Relaxed structures from a DFT study of the reaction C2H2(g) → C2H2* (addition to dangling bonds; one C atom bonds to each site) at an atom of a step's edge and the lower terrace's nearest (bare C and bare Si) on otherwise H-covered 4H-SiC(0001) with bilayer steps

They can include metastable forms and reference structures, such as a clean host or a free molecule. Learned potentials proposed many of the starting structures, and made any amorphous part.

A slab (C80H62Si80), relaxed in r2SCAN+rVV10 with the first 96 atoms held:
222
Lattice="12.2996 0 0 0 21.3035 0 0 0 20" pbc="T T F"
H 0 1.775 6
H 3.075 1.775 6
H 6.15 1.775 6
H 9.225 1.775 6
H 1.537 4.438 6
H 4.612 4.438 6
H 7.687 4.438 6
H 10.762 4.438 6
H 0 7.101 6
H 3.075 7.101 6
H 6.15 7.101 6
H 9.225 7.101 6
H 1.537 9.764 6
H 4.612 9.764 6
H 7.687 9.764 6
H 10.762 9.764 6
H 0 12.427 6
H 3.075 12.427 6
H 6.15 12.427 6
H 9.225 12.427 6
H 1.537 15.09 6
H 4.612 15.09 6
H 7.687 15.09 6
H 10.762 15.09 6
H 0 17.753 6
H 3.075 17.753 6
H 6.15 17.753 6
H 9.225 17.753 6
H 1.537 20.416 6
H 4.612 20.416 6
H 7.687 20.416 6
H 10.762 20.416 6
C 0 1.775 7.08
C 3.075 1.775 7.08
C 6.15 1.775 7.08
C 9.225 1.775 7.08
C 1.537 4.438 7.08
C 4.612 4.438 7.08
C 7.687 4.438 7.08
C 10.762 4.438 7.08
C 0 7.101 7.08
C 3.075 7.101 7.08
C 6.15 7.101 7.08
C 9.225 7.101 7.08
C 1.537 9.764 7.08
C 4.612 9.764 7.08
C 7.687 9.764 7.08
C 10.762 9.764 7.08
C 0 12.427 7.08
C 3.075 12.427 7.08
C 6.15 12.427 7.08
C 9.225 12.427 7.08
C 1.537 15.09 7.08
C 4.612 15.09 7.08
C 7.687 15.09 7.08
C 10.762 15.09 7.08
C 0 17.753 7.08
C 3.075 17.753 7.08
C 6.15 17.753 7.08
C 9.225 17.753 7.08
C 1.537 20.416 7.08
C 4.612 20.416 7.08
C 7.687 20.416 7.08
C 10.762 20.416 7.08
Si 0 0 7.707
Si 3.075 0 7.707
Si 6.15 0 7.707
Si 9.225 0 7.707
Si 1.537 2.663 7.707
Si 4.612 2.663 7.707
Si 7.687 2.663 7.707
Si 10.762 2.663 7.707
Si 0 5.326 7.707
Si 3.075 5.326 7.707
Si 6.15 5.326 7.707
Si 9.225 5.326 7.707
Si 1.537 7.989 7.707
Si 4.612 7.989 7.707
Si 7.687 7.989 7.707
Si 10.762 7.989 7.707
Si 0 10.652 7.707
Si 3.075 10.652 7.707
Si 6.15 10.652 7.707
Si 9.225 10.652 7.707
Si 1.537 13.315 7.707
Si 4.612 13.315 7.707
Si 7.687 13.315 7.707
Si 10.762 13.315 7.707
Si 0 15.978 7.707
Si 3.075 15.978 7.707
Si 6.15 15.978 7.707
Si 9.225 15.978 7.707
Si 1.537 18.641 7.707
Si 4.612 18.641 7.707
Si 7.687 18.641 7.707
Si 10.762 18.641 7.707
C 0 0.008 9.546
C 3.075 0.008 9.546
C 6.15 0.008 9.546
C 9.225 0.007 9.546
C 1.537 2.653 9.578
C 4.612 2.653 9.578
C 7.687 2.652 9.578
C 10.761 2.652 9.578
C -0.001 5.3 9.6
C 3.073 5.304 9.6
C 6.149 5.302 9.599
C 9.224 5.3 9.6
C 1.535 7.973 9.6
C 4.612 7.975 9.583
C 7.686 7.973 9.599
C 10.76 7.971 9.6
C 3.069 10.622 9.61
C 6.149 10.648 9.601
C 9.224 10.648 9.604
C 12.296 10.645 9.606
C 1.543 13.318 9.634
C 4.622 13.322 9.627
C 7.688 13.323 9.591
C 10.768 13.322 9.594
C 0.004 15.99 9.601
C 3.076 15.996 9.601
C 6.149 15.991 9.601
C 9.226 15.994 9.6
C 1.537 18.678 9.649
C 4.613 18.678 9.649
C 7.688 18.676 9.649
C 10.763 18.676 9.649
Si 3.091 12.392 9.953
Si 0 1.762 10.173
Si 3.075 1.763 10.173
Si 6.149 1.763 10.173
Si 9.223 1.761 10.173
Si 1.539 4.408 10.233
Si 4.611 4.41 10.232
Si 7.683 4.408 10.232
Si 10.76 4.406 10.231
Si 3.083 7.078 10.244
Si 6.141 7.077 10.241
Si 9.219 7.07 10.236
Si 12.298 7.068 10.237
Si 7.683 9.743 10.249
Si 10.753 9.739 10.249
Si 6.176 12.403 10.234
Si 9.224 12.424 10.204
Si 12.279 12.409 10.22
Si 1.542 15.123 10.229
Si 4.612 15.122 10.229
Si 7.69 15.097 10.215
Si 10.762 15.1 10.216
Si 0 17.777 10.245
Si 3.076 17.783 10.245
Si 6.151 17.776 10.245
Si 9.225 17.774 10.245
Si 1.518 9.73 10.259
Si 4.628 9.743 10.308
Si 1.537 20.504 10.261
Si 4.613 20.505 10.261
Si 7.687 20.503 10.261
Si 10.762 20.502 10.261
H 6.179 12.484 11.715
H 9.229 12.474 11.694
H 12.286 12.465 11.708
H 1.541 15.106 11.717
H 4.608 15.104 11.717
H 7.687 15.092 11.705
H 10.767 15.092 11.706
H 0.002 17.729 11.736
H 3.075 17.73 11.735
H 6.148 17.73 11.736
H 9.225 17.732 11.736
C 3.074 1.595 12.048
C 6.148 1.595 12.048
C 9.223 1.593 12.048
C 12.298 1.593 12.048
C 1.534 4.302 12.117
C 4.609 4.307 12.117
C 7.685 4.303 12.117
C 10.76 4.301 12.117
C 3.065 7.014 12.124
C 6.148 7.015 12.122
C 9.22 7 12.119
C 12.295 7 12.121
C 10.755 9.639 12.119
C 1.527 9.651 12.118
C 4.596 9.678 12.1
C 7.68 9.652 12.115
Si 1.537 0.531 12.35
Si 4.611 0.531 12.35
Si 7.685 0.53 12.35
Si 10.761 0.529 12.35
H 1.522 10.671 12.531
H 7.69 10.67 12.529
H 10.752 10.654 12.542
Si -0.001 3.375 12.72
Si 3.074 3.379 12.719
Si 6.146 3.379 12.719
Si 9.22 3.375 12.719
Si 1.542 6.104 12.735
Si 4.608 6.115 12.732
Si 7.673 6.106 12.734
Si 10.757 6.096 12.734
Si 3.118 8.842 12.741
Si 6.089 8.845 12.739
Si 9.207 8.778 12.749
Si 12.298 8.776 12.752
H 1.537 21.205 13.697
H 4.611 21.205 13.697
H 7.685 21.205 13.698
H 10.761 21.204 13.697
H 3.073 3.356 14.209
H 6.146 3.356 14.208
H 9.223 3.355 14.209
H 12.296 3.354 14.209
H 1.527 6.098 14.226
H 4.609 6.101 14.223
H 7.687 6.1 14.225
H 10.758 6.1 14.225
H 3.065 8.788 14.231
H 6.135 8.791 14.23
H 9.218 8.78 14.239
H 12.293 8.781 14.242

A slab (C80H62Si80), relaxed in r2SCAN+rVV10 with the first 96 atoms held:
222
Lattice="12.2996 0 0 0 21.3035 0 0 0 20" pbc="T T F"
H 0 1.775 6
H 3.075 1.775 6
H 6.15 1.775 6
H 9.225 1.775 6
H 1.537 4.438 6
H 4.612 4.438 6
H 7.687 4.438 6
H 10.762 4.438 6
H 0 7.101 6
H 3.075 7.101 6
H 6.15 7.101 6
H 9.225 7.101 6
H 1.537 9.764 6
H 4.612 9.764 6
H 7.687 9.764 6
H 10.762 9.764 6
H 0 12.427 6
H 3.075 12.427 6
H 6.15 12.427 6
H 9.225 12.427 6
H 1.537 15.09 6
H 4.612 15.09 6
H 7.687 15.09 6
H 10.762 15.09 6
H 0 17.753 6
H 3.075 17.753 6
H 6.15 17.753 6
H 9.225 17.753 6
H 1.537 20.416 6
H 4.612 20.416 6
H 7.687 20.416 6
H 10.762 20.416 6
C 0 1.775 7.08
C 3.075 1.775 7.08
C 6.15 1.775 7.08
C 9.225 1.775 7.08
C 1.537 4.438 7.08
C 4.612 4.438 7.08
C 7.687 4.438 7.08
C 10.762 4.438 7.08
C 0 7.101 7.08
C 3.075 7.101 7.08
C 6.15 7.101 7.08
C 9.225 7.101 7.08
C 1.537 9.764 7.08
C 4.612 9.764 7.08
C 7.687 9.764 7.08
C 10.762 9.764 7.08
C 0 12.427 7.08
C 3.075 12.427 7.08
C 6.15 12.427 7.08
C 9.225 12.427 7.08
C 1.537 15.09 7.08
C 4.612 15.09 7.08
C 7.687 15.09 7.08
C 10.762 15.09 7.08
C 0 17.753 7.08
C 3.075 17.753 7.08
C 6.15 17.753 7.08
C 9.225 17.753 7.08
C 1.537 20.416 7.08
C 4.612 20.416 7.08
C 7.687 20.416 7.08
C 10.762 20.416 7.08
Si 0 0 7.707
Si 3.075 0 7.707
Si 6.15 0 7.707
Si 9.225 0 7.707
Si 1.537 2.663 7.707
Si 4.612 2.663 7.707
Si 7.687 2.663 7.707
Si 10.762 2.663 7.707
Si 0 5.326 7.707
Si 3.075 5.326 7.707
Si 6.15 5.326 7.707
Si 9.225 5.326 7.707
Si 1.537 7.989 7.707
Si 4.612 7.989 7.707
Si 7.687 7.989 7.707
Si 10.762 7.989 7.707
Si 0 10.652 7.707
Si 3.075 10.652 7.707
Si 6.15 10.652 7.707
Si 9.225 10.652 7.707
Si 1.537 13.315 7.707
Si 4.612 13.315 7.707
Si 7.687 13.315 7.707
Si 10.762 13.315 7.707
Si 0 15.978 7.707
Si 3.075 15.978 7.707
Si 6.15 15.978 7.707
Si 9.225 15.978 7.707
Si 1.537 18.641 7.707
Si 4.612 18.641 7.707
Si 7.687 18.641 7.707
Si 10.762 18.641 7.707
C 0 0.007 9.546
C 3.075 0.008 9.546
C 6.15 0.008 9.546
C 9.225 0.007 9.546
C 1.537 2.651 9.578
C 4.612 2.652 9.579
C 7.687 2.651 9.578
C 10.762 2.65 9.578
C -0.001 5.298 9.601
C 3.074 5.3 9.603
C 6.15 5.299 9.602
C 9.224 5.298 9.601
C 1.536 7.968 9.603
C 4.613 7.964 9.597
C 7.687 7.97 9.603
C 10.762 7.969 9.603
C 0 10.645 9.609
C 3.071 10.633 9.601
C 6.151 10.647 9.606
C 9.224 10.645 9.608
C 1.538 13.32 9.605
C 4.619 13.322 9.602
C 7.688 13.321 9.595
C 10.763 13.321 9.595
C 0.001 15.994 9.6
C 3.076 15.994 9.601
C 6.15 15.995 9.6
C 9.225 15.995 9.6
C 1.538 18.677 9.649
C 4.613 18.677 9.649
C 7.687 18.677 9.649
C 10.762 18.677 9.649
Si 0 1.758 10.172
Si 3.075 1.758 10.172
Si 6.149 1.758 10.172
Si 9.224 1.757 10.172
Si 1.537 4.402 10.231
Si 4.612 4.404 10.231
Si 7.687 4.402 10.231
Si 10.762 4.402 10.23
Si -0.001 7.067 10.235
Si 3.074 7.07 10.238
Si 6.15 7.069 10.238
Si 9.224 7.067 10.234
Si 1.534 9.742 10.246
Si 7.686 9.746 10.245
Si 10.761 9.745 10.244
Si 4.613 9.755 10.236
Si 3.083 12.414 10.191
Si 6.155 12.426 10.216
Si 9.225 12.429 10.206
Si 12.297 12.427 10.211
Si 1.539 15.103 10.22
Si 4.613 15.103 10.22
Si 7.688 15.1 10.214
Si 10.763 15.101 10.214
Si 0 17.772 10.245
Si 3.075 17.773 10.245
Si 6.15 17.772 10.245
Si 9.225 17.772 10.245
Si 1.538 20.498 10.258
Si 4.612 20.498 10.258
Si 7.687 20.498 10.258
Si 10.762 20.497 10.258
H 6.157 12.453 11.706
H 9.227 12.464 11.698
H 12.289 12.461 11.702
H 1.537 15.101 11.709
H 4.613 15.1 11.709
H 7.688 15.094 11.704
H 10.763 15.093 11.704
H 0 17.735 11.736
H 3.075 17.736 11.736
H 6.15 17.736 11.736
H 9.225 17.736 11.736
C -0.001 1.589 12.048
C 3.075 1.591 12.048
C 6.149 1.591 12.048
C 9.224 1.589 12.048
C 1.536 4.295 12.118
C 4.611 4.3 12.119
C 7.687 4.295 12.118
C 10.761 4.295 12.117
C 3.068 6.995 12.128
C 6.153 6.995 12.127
C 9.224 6.995 12.121
C 12.297 6.995 12.122
C 4.606 9.524 12.063
C 1.528 9.645 12.12
C 7.69 9.645 12.12
C 10.759 9.638 12.119
Si 1.537 0.522 12.347
Si 4.612 0.522 12.348
Si 7.686 0.522 12.347
Si 10.762 0.521 12.347
H 1.527 10.663 12.535
H 7.697 10.66 12.54
H 10.759 10.653 12.541
Si 3.074 3.367 12.72
Si 6.149 3.367 12.72
Si 9.224 3.365 12.72
Si 12.298 3.365 12.72
Si 1.532 6.087 12.738
Si 4.611 6.094 12.739
Si 7.69 6.087 12.738
Si 10.761 6.088 12.735
Si 3.064 8.791 12.759
Si 6.153 8.79 12.758
Si 9.223 8.772 12.75
Si 12.295 8.773 12.751
H 1.538 21.204 13.699
H 4.612 21.205 13.699
H 7.686 21.205 13.699
H 10.762 21.203 13.698
H 3.074 3.353 14.21
H 6.149 3.353 14.21
H 9.224 3.352 14.21
H 12.298 3.351 14.21
H 1.528 6.092 14.23
H 4.611 6.097 14.23
H 7.694 6.093 14.229
H 10.76 6.095 14.226
H 3.075 8.794 14.248
H 6.141 8.795 14.247
H 9.223 8.773 14.241
H 12.295 8.774 14.241

A slab (C82H64Si80), relaxed in r2SCAN+rVV10 with the first 96 atoms held:
226
Lattice="12.2996 0 0 0 21.3035 0 0 0 20" pbc="T T F"
H 0 1.775 6
H 3.075 1.775 6
H 6.15 1.775 6
H 9.225 1.775 6
H 1.537 4.438 6
H 4.612 4.438 6
H 7.687 4.438 6
H 10.762 4.438 6
H 0 7.101 6
H 3.075 7.101 6
H 6.15 7.101 6
H 9.225 7.101 6
H 1.537 9.764 6
H 4.612 9.764 6
H 7.687 9.764 6
H 10.762 9.764 6
H 0 12.427 6
H 3.075 12.427 6
H 6.15 12.427 6
H 9.225 12.427 6
H 1.537 15.09 6
H 4.612 15.09 6
H 7.687 15.09 6
H 10.762 15.09 6
H 0 17.753 6
H 3.075 17.753 6
H 6.15 17.753 6
H 9.225 17.753 6
H 1.537 20.416 6
H 4.612 20.416 6
H 7.687 20.416 6
H 10.762 20.416 6
C 0 1.775 7.08
C 3.075 1.775 7.08
C 6.15 1.775 7.08
C 9.225 1.775 7.08
C 1.537 4.438 7.08
C 4.612 4.438 7.08
C 7.687 4.438 7.08
C 10.762 4.438 7.08
C 0 7.101 7.08
C 3.075 7.101 7.08
C 6.15 7.101 7.08
C 9.225 7.101 7.08
C 1.537 9.764 7.08
C 4.612 9.764 7.08
C 7.687 9.764 7.08
C 10.762 9.764 7.08
C 0 12.427 7.08
C 3.075 12.427 7.08
C 6.15 12.427 7.08
C 9.225 12.427 7.08
C 1.537 15.09 7.08
C 4.612 15.09 7.08
C 7.687 15.09 7.08
C 10.762 15.09 7.08
C 0 17.753 7.08
C 3.075 17.753 7.08
C 6.15 17.753 7.08
C 9.225 17.753 7.08
C 1.537 20.416 7.08
C 4.612 20.416 7.08
C 7.687 20.416 7.08
C 10.762 20.416 7.08
Si 0 0 7.707
Si 3.075 0 7.707
Si 6.15 0 7.707
Si 9.225 0 7.707
Si 1.537 2.663 7.707
Si 4.612 2.663 7.707
Si 7.687 2.663 7.707
Si 10.762 2.663 7.707
Si 0 5.326 7.707
Si 3.075 5.326 7.707
Si 6.15 5.326 7.707
Si 9.225 5.326 7.707
Si 1.537 7.989 7.707
Si 4.612 7.989 7.707
Si 7.687 7.989 7.707
Si 10.762 7.989 7.707
Si 0 10.652 7.707
Si 3.075 10.652 7.707
Si 6.15 10.652 7.707
Si 9.225 10.652 7.707
Si 1.537 13.315 7.707
Si 4.612 13.315 7.707
Si 7.687 13.315 7.707
Si 10.762 13.315 7.707
Si 0 15.978 7.707
Si 3.075 15.978 7.707
Si 6.15 15.978 7.707
Si 9.225 15.978 7.707
Si 1.537 18.641 7.707
Si 4.612 18.641 7.707
Si 7.687 18.641 7.707
Si 10.762 18.641 7.707
C 3.074 0.009 9.547
C 6.148 0.01 9.547
C 9.223 0.009 9.547
C 12.298 0.008 9.547
C 1.534 2.651 9.578
C 4.609 2.654 9.579
C 7.683 2.655 9.58
C 10.758 2.651 9.578
C 3.069 5.298 9.6
C 6.144 5.306 9.606
C 9.218 5.301 9.602
C 12.292 5.296 9.6
C 1.526 7.961 9.599
C 4.604 7.968 9.602
C 7.679 7.974 9.604
C 10.753 7.969 9.603
C 3.06 10.624 9.58
C 9.218 10.647 9.608
C 12.29 10.642 9.607
C 6.141 10.65 9.608
C 1.573 13.298 9.639
C 4.628 13.318 9.597
C 7.706 13.328 9.578
C 10.775 13.32 9.595
C 0.009 15.989 9.601
C 3.08 15.994 9.599
C 6.155 15.995 9.599
C 9.231 15.997 9.6
C 1.539 18.677 9.65
C 4.614 18.678 9.65
C 7.688 18.679 9.65
C 10.765 18.677 9.651
Si 3.072 1.759 10.172
Si 6.146 1.761 10.173
Si 9.22 1.76 10.172
Si 12.296 1.759 10.172
Si 1.531 4.402 10.229
Si 4.607 4.406 10.231
Si 7.679 4.408 10.232
Si 10.754 4.402 10.229
Si 3.063 7.066 10.228
Si 6.139 7.079 10.237
Si 9.214 7.071 10.234
Si 12.287 7.063 10.232
Si 1.522 9.736 10.233
Si 4.59 9.747 10.212
Si 10.751 9.746 10.243
Si 7.676 9.752 10.24
Si 0.009 12.423 10.217
Si 6.178 12.441 10.204
Si 9.232 12.433 10.201
Si 1.55 15.094 10.223
Si 4.618 15.097 10.21
Si 7.694 15.1 10.209
Si 10.768 15.099 10.214
Si 0.003 17.769 10.245
Si 3.077 17.77 10.244
Si 6.151 17.772 10.245
Si 9.227 17.773 10.245
Si 3.128 12.368 10.258
Si 1.536 20.498 10.258
Si 4.611 20.499 10.258
Si 7.685 20.499 10.258
Si 10.76 20.499 10.258
H 12.281 12.444 11.71
H 6.287 12.502 11.682
H 9.225 12.471 11.693
H 1.548 15.118 11.715
H 4.619 15.107 11.701
H 7.692 15.084 11.699
H 10.767 15.092 11.704
H 0.002 17.732 11.737
H 3.077 17.734 11.736
H 6.151 17.736 11.736
H 9.226 17.737 11.737
C 3.069 1.595 12.048
C 6.143 1.597 12.049
C 9.215 1.598 12.049
C 12.292 1.593 12.048
C 1.526 4.298 12.117
C 4.602 4.308 12.119
C 7.668 4.316 12.121
C 10.746 4.298 12.117
C 3.054 6.996 12.115
C 6.112 7.046 12.131
C 9.201 7.004 12.122
C 12.274 6.986 12.118
C 1.49 9.618 12.106
C 10.733 9.638 12.119
C 7.656 9.662 12.118
C 4.53 9.76 12.092
C 3.512 12.15 12.085
Si 1.532 0.526 12.348
Si 4.607 0.527 12.348
Si 7.679 0.527 12.348
Si 10.754 0.528 12.348
H 1.485 10.628 12.531
H 7.683 10.685 12.521
H 10.747 10.652 12.541
C 4.208 11.127 12.65
Si 3.065 3.372 12.72
Si 6.137 3.375 12.721
Si 9.208 3.376 12.72
Si 12.287 3.369 12.719
Si 1.515 6.089 12.732
Si 4.592 6.103 12.736
Si 7.657 6.117 12.738
Si 10.737 6.088 12.734
Si 3.03 8.772 12.729
Si 12.264 8.759 12.744
Si 6.084 8.852 12.742
H 3.378 13.011 12.739
Si 9.191 8.782 12.75
H 4.517 11.268 13.689
H 1.532 21.21 13.7
H 4.607 21.211 13.7
H 7.679 21.212 13.7
H 10.754 21.211 13.7
H 3.065 3.359 14.21
H 6.137 3.359 14.211
H 9.208 3.361 14.211
H 12.287 3.357 14.209
H 1.522 6.102 14.223
H 4.586 6.107 14.227
H 7.658 6.121 14.229
H 10.738 6.096 14.225
H 3.078 8.802 14.218
H 9.19 8.784 14.241
H 12.273 8.764 14.235
H 6.05 8.886 14.232
